Relaxed crystal structures

BaGe(PO4)2 (C2/m), relaxed in PBE:
{"group": "C2/m", "cell": {"a": 8.123, "b": 5.14, "c": 7.822, "beta": 94.42}, "sites": [["Ba", "2a", 0, 0, 0], ["Ge", "2c", 0, 0, 0.5], ["P", "4i", 0.3659, 0, 0.6974], ["O", "4i", 0.2277, 0, 0.552], ["O", "4i", 0.3149, 0, 0.8812], ["O", "8j", 0.0228, 0.2527, 0.323]]}

BaS2O7 (P-1), relaxed in PBE:
{"group": "P-1", "cell": {"a": 7.451, "b": 6.359, "c": 9.359, "alpha": 90.15, "beta": 103.3, "gamma": 89.15}, "sites": [["Ba", "2i", 0.1918, 0.7397, 0.7699], ["S", "2i", 0.542, 0.2274, 0.8032], ["S", "2i", 0.8695, 0.2475, 0.6777], ["O", "2i", 0.6438, 0.2524, 0.6632], ["O", "2i", 0.4026, 0.3955, 0.7722], ["O", "2i", 0.6843, 0.2563, 0.9378], ["O", "2i", 0.4653, 0.0162, 0.7849], ["O", "2i", 0.874, 0.2498, 0.5224], ["O", "2i", 0.9408, 0.0528, 0.7545], ["O", "2i", 0.9399, 0.4385, 0.7572]]}

BaSO4 (I-42m), relaxed in PBE:
{"group": "I-42m", "cell": {"a": 5.454, "c": 6.922}, "sites": [["Ba", "2b", 0, 0, 0.5], ["S", "2a", 0, 0, 0], ["O", "8i", 0.1573, 0.1573, 0.1272]]}

BaSO3 (P21/m), relaxed in PBE:
{"group": "P2_1/m", "cell": {"a": 4.704, "b": 5.557, "c": 7.054, "beta": 112.93}, "sites": [["Ba", "2e", 0.3803, 0.25, 0.2249], ["S", "2e", 0.1014, 0.25, 0.6768], ["O", "2e", 0.3956, 0.25, 0.6271], ["O", "4f", 0.1433, 0.0297, 0.8206]]}

BaSO4 (I41/amd), relaxed in PBE:
{"group": "I4_1/amd", "origin": 2, "cell": {"a": 7.7, "c": 6.765}, "sites": [["Ba", "4a", 0, 0.75, 0.125], ["S", "4b", 0, 0.25, 0.375], ["O", "16h", 0, 0.0932, 0.2436]]}
